Relaxed structures: amorphous Zn66Hf25Al9 oxide

A learned potential made each cell by melting and quenching, and DFT then relaxed it at 0 K.

A cell of the glass, with its volume free (Al4Hf11O57Zn29), relaxed in r2SCAN+rVV10:
101
Lattice="10.671 0 0 0 10.671 0 0 0 10.671" pbc="T T T"
O 7.022 9.692 0.132
O 7.934 1.751 0.374
Zn 0.421 5.69 0.389
O 4.857 0.514 0.465
Zn 3.156 6.208 0.506
O 5.195 6.238 0.615
Hf 6.317 7.936 0.9
O 1.594 10.123 0.91
Hf 9.427 2.986 1.012
Al 10.635 9.305 1.114
O 10.628 7.548 1.295
Hf 3.591 9.725 1.284
Zn 6.515 1.007 1.425
Zn 1.796 1.397 1.381
Zn 5.599 4.508 1.564
O 9.671 4.883 1.57
Zn 8.926 6.64 1.633
O 1.838 5.442 1.722
O 2.974 7.823 1.732
O 0.501 2.525 2.13
O 5.91 2.756 2.358
O 5.153 8.909 2.487
O 7.431 7.429 2.561
O 9.913 9.94 2.555
O 3.265 0.648 2.705
Zn 1.341 7.118 2.666
O 8.751 2.035 2.838
Zn 1.376 4.084 2.993
Zn 4.202 7.093 3.058
Zn 4.235 2.265 3.209
O 5.416 5.553 3.285
O 6.554 0.394 3.393
Zn 8.362 10.528 3.356
O 3.097 3.684 3.785
Zn 10.353 2.017 3.979
Hf 7.196 2.644 4.035
O 7.928 4.468 4.075
Hf 7.18 6.388 4.282
O 1.048 7.936 4.294
Zn 10.575 9.425 4.331
Zn 2.452 0.332 4.529
Hf 5.39 9.696 4.486
O 3.309 6.494 4.683
O 0.376 3.73 4.762
O 3.469 9.386 4.836
O 0.566 0.562 4.898
O 5.364 2.906 4.995
Hf 4.271 4.776 5.031
O 8.968 6.674 5.123
O 6.224 8.065 5.139
O 8.728 9.647 5.304
Zn 9.578 4.822 5.361
O 8.095 1.765 5.57
O 6.073 5.496 5.831
O 3.013 1.591 5.882
Zn 1.795 3.083 5.931
Hf 2.354 7.828 5.92
O 5.732 0.292 6.081
Zn 9.512 8.041 6.344
Hf 7.857 0.179 6.73
O 0.73 8.84 6.748
Zn 0.537 0.156 6.835
Hf 4.748 1.955 6.794
O 3.425 4.169 6.792
O 1.621 6.238 6.975
O 8.688 4.475 7.087
Al 6.939 4.7 7.143
Zn 5.912 7.601 7.127
O 4.001 7.99 7.2
O 6.036 3.318 7.698
O 9.512 0.308 7.755
O 1.221 3.32 7.878
O 6.87 9.149 7.983
Al 2.14 4.938 8.069
O 9.258 7.406 8.181
O 6.527 6.032 8.292
O 1.56 0.592 8.412
Zn 0.481 7.155 8.393
Zn 9.959 3.947 8.495
O 4.44 1.029 8.558
O 7.151 0.982 8.631
Zn 3.437 7.725 8.968
Al 1.318 2.11 9.193
O 0.586 5.303 9.241
Zn 8.326 5.937 9.183
O 3.309 5.63 9.279
Hf 5.756 10.322 9.294
Zn 5.191 5.192 9.394
Zn 8.447 8.718 9.403
Zn 1.111 9.753 9.37
Zn 7.041 2.83 9.465
Zn 9.052 0.776 9.633
O 1.692 8.002 9.639
O 8.504 4.116 9.894
O 10.428 2.248 10.019
Zn 4.243 2.188 10.192
O 9.913 9.755 10.246
O 4.592 8.755 10.295
O 2.416 2.405 10.515
O 5.478 3.609 10.453
O 7.918 7.161 10.639

A cell of the glass, with its volume free (Al4Hf11O57Zn29), relaxed in r2SCAN+rVV10:
101
Lattice="10.6919 0 0 0 10.6919 0 0 0 10.6919" pbc="T T T"
Zn 4.331 7.188 0.041
O 2.525 0.827 0.171
O 9.099 8.408 0.183
Zn 4.465 1.189 0.3
Hf 0.697 2.034 0.321
O 4.681 3.093 0.278
O 7.44 5.458 0.255
Hf 3.103 4.299 0.542
O 0.055 10.483 0.779
Zn 8.086 1.948 1.047
Zn 0.412 6.111 1.134
O 2.269 6.097 1.344
Zn 2.419 9.897 1.309
O 1.609 3.302 1.673
O 9.844 2.078 1.834
O 5.166 7.19 1.768
O 7.958 10.596 1.914
Hf 9.482 9.266 1.969
O 4.84 0.223 2.143
Zn 7.528 6.102 2.112
O 9.616 5.574 2.219
Zn 4.929 8.957 2.343
O 4.243 4.647 2.404
O 6.789 2.324 2.556
Zn 9.925 3.814 2.594
O 2.971 8.547 2.848
Hf 3.431 6.477 2.927
O 0.318 8.112 2.882
O 1.802 0.308 2.977
O 8.281 7.82 3.033
Hf 6.598 0.399 3.277
Zn 0.173 1.343 3.342
Hf 5.439 3.446 3.534
Zn 1.878 3.798 3.547
O 6.732 5.068 3.547
Zn 3.566 0.975 3.648
Zn 9.911 6.695 3.801
O 10.087 10.313 3.888
O 3.449 2.855 4.128
O 2.023 5.628 4.064
Hf 1.455 9.313 4.12
O 0.149 3.083 4.17
O 5.819 9.236 4.153
O 4.653 6.788 4.63
O 5.477 1.521 4.668
Zn 7.511 8.325 4.794
O 3.299 10.224 4.95
Al 6.049 5.787 4.998
O 7.569 0.21 5.138
O 10.088 5.689 5.406
O 5.511 4.178 5.565
O 2.263 8.015 5.607
Hf 4.339 8.572 5.615
Hf 9.472 10.51 5.802
Zn 10.206 3.745 5.868
Zn 1.499 6.039 5.86
Zn 3.622 3.476 6.027
O 7.08 6.744 5.987
Al 6.111 0.711 6.116
O 9.015 8.602 6.067
O 0.801 10.009 6.088
O 9.671 1.701 6.375
Zn 2.534 0.385 6.507
Zn 9.143 6.714 6.726
O 5.386 9.966 6.846
O 2.697 4.886 6.981
O 3.329 1.921 7.117
Zn 6.676 3.724 7.197
Al 1.336 8.616 7.224
O 6.48 1.793 7.416
O 4.574 7.568 7.389
O 0.791 6.935 7.509
O 0.386 3.601 7.59
O 8.492 3.972 7.791
O 2.793 9.565 7.822
Zn 6.558 6.764 7.936
Zn 4.064 5.705 7.997
Zn 1.945 2.552 8.183
Hf 9.553 2.333 8.324
O 5.84 4.968 8.401
Zn 1.21 5.132 8.571
O 8.477 6.782 8.555
O 8.478 0.45 8.697
O 0.356 9.164 8.711
Hf 4.651 9.243 8.771
Al 6.848 1.121 9.007
O 0.561 1.214 9.022
Zn 10.255 7.487 9.198
Zn 1.804 10.31 9.456
O 5.496 0.194 9.608
Zn 8.933 4.904 9.627
O 5.941 7.919 9.575
O 3.561 5.697 9.846
Zn 9.697 10.138 9.773
O 1.905 3.446 9.872
O 0.01 5.812 9.996
O 7.243 2.413 10.102
O 9.86 3.112 10.189
Zn 6.156 4.117 10.19
Zn 7.589 7.348 10.353
O 3.412 8.969 10.419

A cell of the glass, with its volume free (Al4Hf11O57Zn29), relaxed in r2SCAN+rVV10:
101
Lattice="10.6918 0 0 0 10.6918 0 0 0 10.6918" pbc="T T T"
O 8.86 0.673 0.12
Hf 10.195 6.979 0.061
O 9.018 8.709 0.211
Zn 5.108 3.927 0.333
Zn 7.041 8.85 0.285
O 6.092 2.133 0.527
Hf 2.476 5.789 0.485
O 0.69 10.425 0.82
O 3.205 3.914 0.856
O 5.662 10.267 0.947
O 3.2 9.248 1.004
Hf 10.383 1.637 1.214
O 1.179 7.164 1.209
O 6.54 4.857 1.447
O 3.844 6.596 1.726
O 6.48 7.709 1.729
Zn 7.425 3.216 1.82
O 9.352 6.31 1.788
Zn 9.858 9.479 1.849
Zn 2.356 0.108 1.989
O 3.93 1.443 2.037
O 9.293 3.104 2.034
Hf 4.739 8.495 2.162
Al 5.571 0.839 2.272
O 1.351 2.046 2.325
Al 2.896 2.854 2.253
Zn 7.576 6.306 2.689
O 9.67 0.466 2.819
Zn 0.17 6.911 2.917
O 6.579 2.02 3.231
O 5.392 10.146 3.442
Zn 3.645 5.717 3.491
O 10.02 8.549 3.509
O 3.152 3.824 3.67
Zn 8.202 1.124 3.791
Zn 9.738 3.776 3.772
O 2.05 10.175 3.752
O 8.048 4.779 4.052
O 1.707 6.613 4.119
O 4.32 7.829 4.094
Zn 0.381 0.579 4.212
Zn 6.503 3.645 4.533
O 7.403 7.687 4.503
Zn 2.377 8.399 4.453
O 5.306 5.305 4.586
O 9.322 2.194 5.042
O 0.522 4.299 5.011
Al 5.888 10.296 5.128
O 7.638 10.451 5.147
Zn 3.065 0.265 5.208
Zn 2.317 3.194 5.268
Hf 9.072 8.611 5.26
Al 0.808 5.978 5.522
Hf 5.749 7.114 5.458
O 9.956 6.812 5.594
O 1.503 1.471 5.681
O 10.217 10.24 5.714
O 4.769 0.793 5.75
Zn 8.578 5.443 5.796
O 2.457 9.196 6.245
Zn 8.785 0.817 6.371
Zn 10.52 2.966 6.362
Zn 4.711 4.707 6.398
O 5.738 9.042 6.43
O 6.195 3.299 6.46
O 7.064 6.136 6.848
Zn 1.064 10.36 6.835
O 3.398 3.457 6.964
O 1.644 6.196 7.002
O 4.439 6.596 6.978
Zn 4.819 2.065 7.194
O 9.146 4.237 7.272
Zn 2.8 7.685 7.432
O 8.927 8.737 7.533
Zn 7.192 4.197 7.847
O 0.874 3.379 7.963
Zn 2.315 4.752 8.057
O 8.806 1.042 8.197
Zn 7.889 7.26 8.202
Hf 5.499 9.513 8.358
O 0.655 0.047 8.652
O 5.488 0.932 8.672
O 3.598 9.009 8.827
Zn 4.995 6.341 8.873
Zn 1.444 1.862 9.03
Hf 9.999 4.106 9.146
Hf 9.49 9.87 9.139
O 6.2 7.794 9.219
O 5.824 4.658 9.306
O 7.286 10.007 9.314
O 3.159 6.021 9.383
O 8.822 6.012 9.494
O 0.435 8.401 9.514
Hf 7.416 1.411 9.678
O 8.14 3.343 9.673
O 2.776 0.852 9.937
O 0.62 5.324 10.14
Hf 2.009 9.63 10.066
O 0.113 2.632 10.261
Zn 7.388 5.207 10.487
Zn 4.534 0.904 10.561

A cell of the glass, with its volume free (Al4Hf11O57Zn29), relaxed in r2SCAN+rVV10:
101
Lattice="10.7301 0 0 0 10.7301 0 0 0 10.7301" pbc="T T T"
O 2.862 4.573 0.171
Zn 4.323 5.797 0.232
O 4.766 10.723 0.156
O 2.252 0.933 0.26
O 9.979 0.971 0.277
O 7.306 7.46 0.311
O 10.257 6.686 0.487
Hf 6.371 0.876 1.04
Zn 8.488 6.084 0.978
O 7.803 10.164 1.08
Zn 5.698 8.006 1.189
O 6.048 3.096 1.256
O 2.261 8.76 1.284
Al 9.125 0.504 1.695
Zn 0.632 7.661 1.733
Hf 3.265 10.603 1.734
Zn 10.574 4.39 1.785
Zn 2.503 4.177 2.06
O 4.771 6.313 2.061
O 1.37 5.789 2.268
O 7.892 1.61 2.379
O 4.785 9.194 2.396
O 4.872 1.127 2.506
O 0.913 2.987 2.491
Zn 7.783 3.477 2.583
O 8.911 5.02 2.625
Zn 3.4 7.621 2.56
Al 5.095 2.835 2.842
O 10.076 0.342 3.137
O 2.13 0.269 3.315
O 3.591 3.463 3.407
O 0.044 8.018 3.498
O 6.259 3.814 3.842
Zn 5.311 5.662 3.841
Hf 0.75 1.67 3.866
Zn 5.953 9.248 3.938
O 7.826 9.78 4.009
Zn 9.063 8.407 4.09
Zn 1.413 6.381 4.209
O 2.572 8.102 4.242
Zn 1.224 9.465 4.358
Zn 9.413 5.507 4.487
O 3.312 5.663 4.7
O 5.836 7.345 4.685
O 9.724 2.373 4.812
Hf 8.773 0.564 4.965
Zn 3.968 7.439 5.346
Hf 3.291 3.841 5.539
O 0.388 5.209 5.466
O 8.92 7.181 5.513
O 0.02 10.573 5.522
O 4.6 2.235 5.579
O 1.614 2.576 5.559
O 5.541 9.891 5.726
O 7.164 1.491 5.827
Hf 6.584 3.418 5.963
O 8.226 4.626 5.979
Al 4.504 0.528 6.104
O 2.86 10.645 6.196
Zn 10.436 3.465 6.321
O 5.087 4.658 6.32
Zn 6.276 8.232 6.507
Zn 1.57 1.159 6.917
Al 8.495 6.172 6.857
O 0.934 8.134 6.891
O 8.583 10.54 6.923
Zn 1.072 6.135 7.229
Zn 2.656 8.972 7.167
O 4.274 7.721 7.271
O 2.643 4.807 7.401
Hf 10.325 9.592 7.396
O 7.105 6.892 7.623
Zn 4.418 5.845 7.711
O 5.013 0.767 7.81
Hf 7.028 0.786 7.929
O 6.88 2.972 7.944
O 9.803 5.852 8.033
O 10.19 2.772 8.147
O 0.521 0.241 8.383
O 2.217 2.129 8.575
O 6.701 9.662 8.749
Zn 4.993 8.885 8.93
O 3.14 9.664 8.939
O 9.455 8.826 9.005
Zn 3.038 3.851 9.078
Zn 9.466 4.243 9.165
O 5.322 5.196 9.344
O 1.554 6.834 9.272
Hf 3.629 0.886 9.411
Zn 6.847 6.469 9.439
Zn 10.351 7.24 9.362
O 4.518 2.674 9.741
Hf 0.462 1.829 9.778
Hf 6.342 3.444 9.854
O 7.077 1.474 9.95
Zn 2.593 8.211 10.136
O 7.918 4.775 10.248
Zn 7.988 9.167 10.157
O 4.513 7.658 10.349
O 0.119 3.799 10.584
Zn 1.183 5.494 10.609

A cell of the glass, with its volume free (Al4Hf11O57Zn29), relaxed in r2SCAN+rVV10:
101
Lattice="10.6127 0 0 0 10.6127 0 0 0 10.6127" pbc="T T T"
O 4.397 1.907 0.322
O 1.921 0.746 0.401
O 3.676 4.687 0.643
Zn 9.99 3.029 0.721
O 7.7 8.155 0.721
O 1.67 8.7 0.713
O 6.055 6.09 1.064
O 4.651 9.004 1.135
O 6.209 3.316 1.154
O 7.173 0.19 1.369
O 1.134 3.591 1.452
Hf 7.6 4.778 1.465
Hf 9.599 7.79 1.605
O 10.05 9.888 1.628
Al 3.06 8.564 1.805
Zn 4.333 3.114 1.914
Zn 1.564 1.754 2.068
Zn 6.992 1.864 2.116
O 8.691 3.011 2.128
O 9.26 5.89 2.148
Hf 6.492 9.096 2.109
Zn 2.165 5.14 2.156
O 3.095 6.852 2.289
Zn 4.906 6.105 2.724
O 3.165 2.046 3.157
O 0.333 7.969 3.189
O 8.376 8.544 3.209
O 7.067 4.982 3.459
O 5.826 7.612 3.545
O 3.045 9.171 3.515
O 4.465 4.405 3.584
Zn 10.171 5.171 3.703
O 0.755 0.798 3.785
O 5.942 10.248 3.788
Zn 8.996 2.25 3.854
Hf 10.116 9.732 3.856
O 1.463 5.387 4.014
Zn 1.996 7.354 4.026
Zn 2.772 0.371 4.085
O 6.85 2.303 4.106
Zn 7.57 6.838 4.062
O 8.683 0.42 4.549
Zn 3.11 3.387 4.577
Zn 4.736 8.886 4.586
Al 6.95 0.661 4.753
O 10.122 3.418 4.803
Hf 6.055 4.061 4.986
O 8.989 6.038 5.124
Zn 0.743 2.051 5.525
O 10.585 9.022 5.739
O 4.664 2.795 5.824
O 2.979 0.587 6.007
Zn 1.433 5.354 6.012
O 2.652 7.123 5.985
O 5.531 5.817 6.06
O 2.006 3.52 6.163
Zn 9.156 4.35 6.186
O 6.459 0.613 6.428
Zn 9.303 7.356 6.418
O 4.799 8.88 6.511
O 7.346 3.826 6.653
Zn 1.224 8.06 6.947
Hf 4.643 1.164 7.013
O 0.268 0.984 7.108
Hf 4.34 6.994 7.191
O 8.248 8.779 7.167
Zn 6.476 9.445 7.238
O 0.322 6.326 7.277
Zn 9.653 10.122 7.313
Zn 1.958 10.541 7.498
Zn 3.274 3.646 7.649
Zn 6.748 5.402 7.715
O 9.853 3.828 7.988
O 8.434 6.374 8.197
O 3.728 5.364 8.273
O 4.624 2.473 8.487
Zn 0.231 2.249 8.58
Zn 8.084 3.254 8.601
O 6.037 7.063 8.634
O 1.106 9.164 8.587
O 3.59 0.133 8.705
O 2.089 2.659 9.057
Hf 10.075 5.612 9.125
O 6.466 9.625 9.21
O 3.732 7.654 9.259
Hf 7.931 8.104 9.276
O 9.176 9.84 9.344
O 7.107 1.954 9.441
O 6.09 4.479 9.427
Zn 1.868 7.572 9.76
Zn 4.631 9.343 9.769
Al 3.129 1.416 9.875
Al 5.666 2.795 10
O 1.245 5.765 9.989
Zn 7.803 0.372 10.149
Hf 4.823 5.914 10.057
O 10.101 1.48 10.207
O 9.805 7.422 10.178
Zn 2.082 4.092 10.33
O 8.892 4.489 10.403
Hf 0.332 10.18 10.492

A cell of the glass, with its volume free (Al4Hf11O57Zn29), relaxed in r2SCAN+rVV10:
101
Lattice="10.6856 0 0 0 10.6856 0 0 0 10.6856" pbc="T T T"
O 8.032 0.389 0.253
Zn 4.121 2.456 0.284
Hf 0.125 6.835 0.521
O 10.097 8.741 0.55
O 2.488 10.682 0.632
O 1.948 7.841 0.663
O 4.901 9.722 0.721
Hf 9.435 1.955 0.787
Zn 2.861 6.118 0.842
O 8.987 5.76 1.211
O 5.174 1.504 1.524
Zn 1.811 3.302 1.533
Zn 0.91 9.759 1.464
Zn 5.919 8.36 1.596
O 7.877 2.864 1.741
O 5.931 6.311 1.778
Zn 8.669 9.941 1.937
O 10.676 3.092 2.035
O 10.245 0.462 2.075
O 3.125 4.722 2.111
O 0.665 5.921 2.32
Hf 3.896 10.673 2.302
O 7.632 8.472 2.513
Zn 7.71 6.574 2.632
O 2.639 1.917 2.73
Zn 9.716 4.604 2.687
Zn 5.066 5.028 2.824
Hf 6.63 2.007 3.024
O 2.015 10.122 3.153
O 7.614 0.277 3.348
O 4.777 8.994 3.268
Zn 0.824 1.242 3.412
O 5.263 3.404 3.722
O 2.649 7.449 3.681
Hf 2.149 5.568 3.751
O 4.889 0.787 4.007
O 8.818 5.819 4.077
O 0.035 8.383 4.068
Al 1.688 8.831 4.266
Hf 3.607 2.347 4.448
Zn 7.046 9.296 4.35
O 4.219 5.763 4.533
O 7.673 2.605 4.685
Al 10.133 6.891 4.664
O 6.525 7.224 4.746
Zn 8.903 1.096 4.782
Hf 4.471 7.767 4.847
O 10.618 2.004 4.977
O 2.623 3.992 5.071
O 0.614 5.634 5.096
O 2.587 1.029 5.494
Zn 4.047 10.504 5.64
O 2.805 8.899 5.658
Zn 0.093 3.831 5.782
O 8.264 10.202 5.833
Hf 7.627 6.086 6.037
O 5.401 9.222 6.095
Zn 6.655 2.826 6.214
O 9.365 7.496 6.181
Hf 4.225 4.724 6.336
O 4.67 2.606 6.461
O 6.253 4.737 6.534
Al 9.522 9.234 6.647
Zn 1.067 1.211 6.701
O 0.342 10.071 6.657
O 9.215 4.843 6.909
O 4.267 6.759 6.994
O 7.042 7.263 7.494
Zn 1.952 9.299 7.454
Zn 7.495 0.172 7.57
O 0.55 2.945 7.551
Zn 10.308 6.292 7.668
O 7.715 2.125 7.775
O 2.893 4.674 7.809
O 1.108 7.445 7.897
Zn 4.304 1.284 7.983
Hf 5.448 8.422 8.036
Zn 9.388 3.091 8.074
O 2.558 0.498 8.154
O 8.811 9.389 8.299
O 5.823 10.402 8.431
Hf 2.756 6.537 8.572
O 3.499 8.534 8.692
Zn 1.518 3.825 8.983
Zn 6.69 3.154 9.09
Zn 8.093 7.752 9.133
O 5.251 2.046 9.505
O 9.449 6.427 9.514
Zn 1.74 1.009 9.812
O 7.007 4.845 9.776
O 6.355 8.004 9.915
Zn 9.551 10.113 9.894
O 10.538 1.054 9.965
O 9.39 3.496 10.022
O 1.325 5.606 10.002
O 4.044 6.156 10.06
Al 8.63 5.031 10.331
Zn 6.127 0.313 10.42
O 2.369 2.845 10.426
Zn 5.867 6.172 10.487
Zn 3.264 9.08 10.503
